Relaxed structures from a DFT study of these cases:
- bulk polar (Pca21) Hf0.5Zr0.5O2; ordered alloy, stress-free
- bulk bcc Mo; stress-free
- a shorted capacitor of polar (Pca21) Hf0.5Zr0.5O2 (001) between Mo(110) electrodes; 8 cation planes thick, ordered alloy, bcc Mo strained to fit the film, abrupt single-domain model

They can include metastable forms, forms that only their symmetry keeps from distorting, and reference structures, such as a clean host or a free molecule. Many lattices were held, and may come from another functional. Learned potentials proposed many of the starting structures, and made any amorphous part.

A periodic stack of film and electrode (24 Hf, 55 Mo, 95 O and 24 Zr atoms), relaxed in r2SCAN+rVV10 with its third lattice vector free:
198
Lattice="5.2453 0 0 0.0046 15.1053 0 1.5098 2.6314 31.6134" pbc="T T T"
Hf 5.139 4.999 0.038
O 0.814 1.606 0.579
O 3.431 5.974 0.65
O 3.426 11.058 0.635
O 0.817 6.66 0.705
O 0.794 11.639 0.732
O 3.489 0.98 0.768
O 1.418 9.071 1.036
O 1.457 3.985 1.084
O 4.079 8.614 1.113
O 4.091 3.595 1.199
O 4.048 13.632 1.168
O 1.402 14.128 1.173
Hf 0.217 2.572 2.419
Hf 0.2 7.676 2.43
Zr 2.812 10.051 2.394
Zr 2.819 4.973 2.454
Hf 0.205 12.702 2.451
Zr 2.841 15.014 2.485
O 1.973 1.637 3.13
O 4.589 5.979 3.148
O 1.956 6.681 3.142
O 4.61 0.926 3.204
O 4.573 11.02 3.17
O 1.958 11.718 3.173
O 3.887 3.603 3.699
O 1.234 3.979 3.658
O 3.875 8.657 3.664
O 1.24 9.045 3.65
O 3.908 13.662 3.724
O 1.26 14.06 3.724
Zr 2.5 2.606 4.972
Hf 5.115 4.952 4.957
Zr 2.498 7.653 4.957
Hf 5.11 9.998 4.954
Zr 2.496 12.681 5.001
Hf 5.125 15.021 5.002
O 3.357 5.935 5.637
O 3.349 0.889 5.659
O 0.729 1.621 5.682
O 0.727 6.657 5.664
O 3.367 10.972 5.677
O 0.732 11.679 5.705
O 4.07 3.587 6.227
O 1.425 3.991 6.209
O 4.074 8.623 6.218
O 1.428 9.023 6.209
O 4.07 13.652 6.255
O 1.428 14.052 6.254
Hf 5.455 2.626 7.496
Zr 2.83 4.966 7.493
Hf 5.456 7.655 7.483
Zr 2.827 9.997 7.501
Hf 5.458 12.694 7.517
Zr 2.835 15.041 7.523
O 4.613 0.912 8.186
O 1.979 1.665 8.163
O 4.6 5.957 8.183
O 1.975 6.692 8.159
O 4.588 11.001 8.233
O 1.966 11.704 8.217
O 3.902 3.592 8.755
O 1.258 4.004 8.751
O 3.899 8.628 8.76
O 1.256 9.027 8.755
O 3.907 13.659 8.777
O 1.264 14.058 8.779
Zr 2.483 2.622 10.03
Hf 5.104 4.955 10.018
Zr 2.489 7.636 10.025
Hf 5.123 9.983 10.02
Hf 5.118 15.03 10.034
Zr 2.509 12.688 10.052
O 0.701 1.652 10.682
O 3.332 5.916 10.674
O 0.697 6.683 10.689
O 3.328 15.976 10.652
O 3.392 10.98 10.768
O 0.745 11.662 10.783
O 4.046 3.584 11.287
O 1.4 4.011 11.285
O 4.073 8.629 11.3
O 1.427 9.025 11.302
O 4.075 13.648 11.303
O 1.426 14.056 11.294
Hf 5.455 2.644 12.545
Hf 5.456 7.643 12.548
Zr 2.83 4.954 12.565
Zr 2.837 9.977 12.56
Hf 5.48 12.698 12.565
Zr 2.837 15.075 12.551
O 2.007 1.719 13.125
O 1.998 6.732 13.144
O 4.663 15.976 13.13
O 4.62 5.922 13.176
O 1.993 11.706 13.244
O 4.536 11.074 13.491
O 3.913 3.558 13.82
O 1.262 4.028 13.826
O 3.92 8.632 13.839
O 3.962 13.67 13.814
O 1.314 14.052 13.804
O 1.276 9.045 13.858
Zr 2.616 12.687 15.049
Hf 5.106 15.071 15.028
Zr 2.432 2.654 15.092
Hf 5.056 4.945 15.081
Zr 2.442 7.564 15.08
Hf 5.122 9.907 15.126
O 3.266 15.955 15.498
O 5.888 1.698 15.567
O 3.228 5.814 15.56
O 5.865 6.706 15.662
O 1.089 11.483 15.774
O 1.411 13.962 16.231
O 3.938 8.614 16.342
O 3.861 11.23 16.334
O 3.954 3.537 16.385
O 1.247 4.055 16.397
O 4.051 13.75 16.411
O 1.357 8.947 16.482
Hf 5.488 12.576 17.335
Zr 2.743 15.149 17.51
Hf 5.39 2.617 17.574
Hf 5.336 7.659 17.633
Zr 2.784 4.783 17.668
Zr 2.802 9.898 17.656
O 2.057 1.929 17.829
O 4.635 15.899 17.922
O 4.107 6.183 18.047
O 1.472 6.311 18.407
O 1.707 11.458 18.394
O 1.188 14.012 18.654
Mo 2.053 2.255 19.976
Mo 5.973 10.3 20.029
Mo 4.771 15.928 20.03
Mo 1.45 4.915 20.13
Mo 1.331 7.664 20.128
Mo 3.714 9.005 20.144
Mo 3.07 11.794 20.122
Mo 4.373 3.545 20.158
Mo 4.032 6.28 20.168
Mo 5.296 13.127 20.267
Mo 2.464 14.525 20.276
Mo 5.878 2.839 22.242
Mo 2.996 4.222 22.278
Mo 5.421 5.61 22.281
Mo 2.568 6.97 22.29
Mo 4.981 8.337 22.292
Mo 2.1 9.731 22.262
Mo 4.494 11.066 22.282
Mo 1.601 12.422 22.285
Mo 3.973 13.831 22.298
Mo 1.085 15.245 22.265
Mo 3.473 16.602 22.252
Mo 2.06 2.178 24.435
Mo 4.912 15.899 24.443
Mo 4.436 3.541 24.452
Mo 1.577 4.898 24.46
Mo 3.982 6.279 24.47
Mo 6.383 7.665 24.464
Mo 3.515 9.025 24.482
Mo 5.893 10.394 24.464
Mo 3.039 11.764 24.457
Mo 5.421 13.144 24.468
Mo 2.534 14.518 24.46
Mo 5.867 2.865 26.642
Mo 2.518 6.937 26.638
Mo 3.965 13.787 26.64
Mo 6.396 15.2 26.614
Mo 3.518 16.565 26.607
Mo 3.013 4.242 26.66
Mo 5.4 5.575 26.672
Mo 4.904 8.328 26.657
Mo 2.086 9.734 26.663
Mo 4.475 11.101 26.656
Mo 1.597 12.447 26.686
Mo 4.914 15.787 28.642
Mo 2.165 17.315 28.65
Mo 6.379 7.698 28.737
Mo 3.487 9.056 28.724
Mo 3.9 6.175 28.821
Mo 5.436 13.206 28.759
Mo 4.502 3.437 28.877
Mo 1.449 4.771 28.913
Mo 5.863 10.371 28.86
Mo 3.064 11.744 28.899
Mo 2.469 14.518 28.851
O 2.823 7.615 30.091
O 5.61 6.379 30.229
O 4.935 11.807 30.25
O 2.229 16.099 30.365
O 4.836 16.962 30.387
Zr 4.023 10.267 31.536
Hf 6.602 12.682 31.534
Zr 3.951 15.364 31.524
Hf 6.587 17.639 31.518
Zr 4.107 5.176 31.579
